Relaxed structures: AuGa2 on GaP(001)

The contact is strained to fit the semiconductor's face, in one or more orientations, and the learned potential PET-MAD chose the terminations. DFT then relaxed each cell, with the semiconductor's middle held.

A periodic cell with two interfaces (Au17Ga81P50), relaxed in r2SCAN:
148
Lattice="3.8537 7.7075 0 -7.7075 3.8537 0 -4.7244 -0.1986 39.9132" pbc="T T T"
P -3.854 1.927 0.681
P 0 1.927 0.681
P -3.854 5.781 0.681
P 0 5.781 0.681
P -3.854 9.634 0.681
Ga -1.927 1.927 2.044
Ga -5.781 5.781 2.044
Ga -1.927 5.781 2.044
Ga 1.927 5.781 2.044
Ga -1.927 9.634 2.044
P -5.781 3.854 3.406
P -1.927 3.854 3.406
P -5.781 7.707 3.406
P -1.927 7.707 3.406
P 1.927 7.707 3.406
Ga -7.707 3.854 4.769
Ga -3.854 3.854 4.769
Ga 0 3.854 4.769
Ga -3.854 7.708 4.769
Ga 0 7.707 4.769
P -3.845 1.925 6.141
P 0.011 1.922 6.13
P -3.842 5.775 6.139
P 0.011 5.78 6.129
P -3.831 9.63 6.133
Ga -1.909 1.91 7.497
Ga -5.773 5.76 7.498
Ga -1.907 5.774 7.5
Ga 1.947 5.771 7.478
Ga -1.911 9.623 7.519
P -5.75 7.702 8.835
P -5.784 3.845 8.886
P -1.879 3.837 8.851
P -1.893 7.688 8.886
P 1.957 7.68 8.857
Ga -3.815 3.841 10.186
Ga 0.059 3.828 10.217
Ga -3.846 7.695 10.218
Ga 0.058 7.661 10.242
Ga -7.719 3.829 10.276
P -3.782 1.918 11.539
P 0.082 5.725 11.625
P -7.651 5.779 11.618
P -3.795 5.758 11.562
P -3.839 9.582 11.642
Ga -1.869 5.841 12.935
Ga -1.847 9.538 12.895
Ga -1.903 2.199 12.961
Ga -5.674 5.491 12.956
Ga -5.73 9.484 13.076
Au -1.849 0.151 14.448
Au -2.609 4.101 14.645
Au -5.984 7.373 14.641
Au -1.358 7.707 14.626
Au -5.532 3.545 14.735
Ga -7.439 5.237 15.217
Ga -3.603 6.503 15.337
Ga -3.414 1.765 15.693
Ga -6.081 9.644 15.826
Ga -0.485 3.885 16.091
Au -7.605 3.2 16.816
Ga -2.058 9 16.792
Ga -3.787 3.974 17.119
Ga -0.361 6.856 17.071
Au -4.494 8.065 17.276
Ga -8.709 5.464 17.666
Au -1.563 4.863 18.424
Ga -6.704 7.216 18.46
Au -3.422 1.609 18.552
Ga -6.166 4.605 18.578
Ga -5.584 10.2 18.576
Ga -3.865 6.118 18.752
Ga -5.649 2.37 19.748
Ga -0.959 7.199 19.718
Ga -2.797 3.629 20.411
Au -3.322 8.126 20.41
Ga -7.46 8.424 20.579
Ga -2.161 0.984 20.841
Ga -7.163 4.849 21.049
Ga -4.951 10.065 21.139
Ga -4.678 6.007 21.245
Au -4.903 3.521 21.99
Au 0.308 6.797 21.966
Au -8.608 6.717 22.235
Ga -2.341 6.931 22.718
Ga -2.771 9.547 22.762
Ga -6.297 7.542 23.25
Ga -4.257 1.09 23.47
Ga -2.967 3.595 23.718
Au -5.085 9.871 23.815
Au -4.514 5.776 23.885
Au -0.85 5.151 24.005
Ga -8.58 4.801 24.121
Au -2.966 1.777 25.511
Ga -6.467 5.55 25.525
Ga -3.136 9.505 25.515
Ga -2.717 5.639 25.718
Ga -6.753 9.443 25.717
P -6.619 3.653 26.934
P -2.806 7.617 26.929
P -10.536 3.695 26.965
P -2.791 3.677 26.998
P -6.66 7.449 26.963
Ga -4.71 3.643 28.341
Ga -8.587 3.673 28.294
Ga -8.577 7.5 28.34
Ga -4.732 7.51 28.321
Ga -0.873 7.562 28.336
P -4.726 1.744 29.725
P -8.577 5.576 29.696
P -4.725 5.585 29.688
P -0.882 5.602 29.674
P -4.727 9.45 29.672
Ga -2.797 5.582 31.049
Ga -6.657 9.453 31.036
Ga -6.667 1.734 31.058
Ga -2.79 1.729 31.066
Ga -6.65 5.588 31.054
P -10.504 3.656 32.423
P -6.653 3.661 32.42
P -2.794 3.659 32.42
P -6.654 7.521 32.408
P -2.803 7.51 32.416
Ga -8.578 3.656 33.783
Ga -4.724 3.655 33.78
Ga -8.575 7.511 33.78
Ga -4.729 7.51 33.778
Ga -0.874 7.509 33.779
P -4.724 1.728 35.144
P -8.578 5.582 35.144
P -4.724 5.582 35.144
P -8.578 9.436 35.144
P -4.724 9.436 35.144
Ga -6.651 1.728 36.507
Ga -10.505 5.582 36.507
Ga -6.651 5.582 36.507
Ga -2.797 5.582 36.507
Ga -6.651 9.436 36.507
P -10.505 3.655 37.869
P -6.651 3.655 37.869
P -2.797 3.655 37.869
P -6.651 7.509 37.869
P -2.797 7.509 37.869
Ga -8.578 3.655 39.232
Ga -4.724 3.655 39.232
Ga -8.578 7.509 39.232
Ga -4.724 7.509 39.232
Ga -0.871 7.509 39.232
